Relaxed crystal structures

PbZrO3 (Pm-3m), relaxed in r2SCAN:
{"group": "Pm-3m", "cell": {"a": 4.16}, "sites": [["Pb", "1a", 0, 0, 0], ["Zr", "1b", 0.5, 0.5, 0.5], ["O", "3c", 0, 0.5, 0.5]]}

Na2ZrO3 (C2/c), relaxed in r2SCAN:
{"group": "C2/c", "cell": {"a": 5.927, "b": 9.511, "c": 5.56, "beta": 112.99}, "sites": [["Na", "4e", 0, 0.2395, 0.25], ["Na", "4e", 0, 0.9213, 0.25], ["Zr", "4e", 0, 0.5904, 0.25], ["O", "4c", 0.25, 0.25, 0], ["O", "8f", 0.202, 0.4311, 0.5138]]}
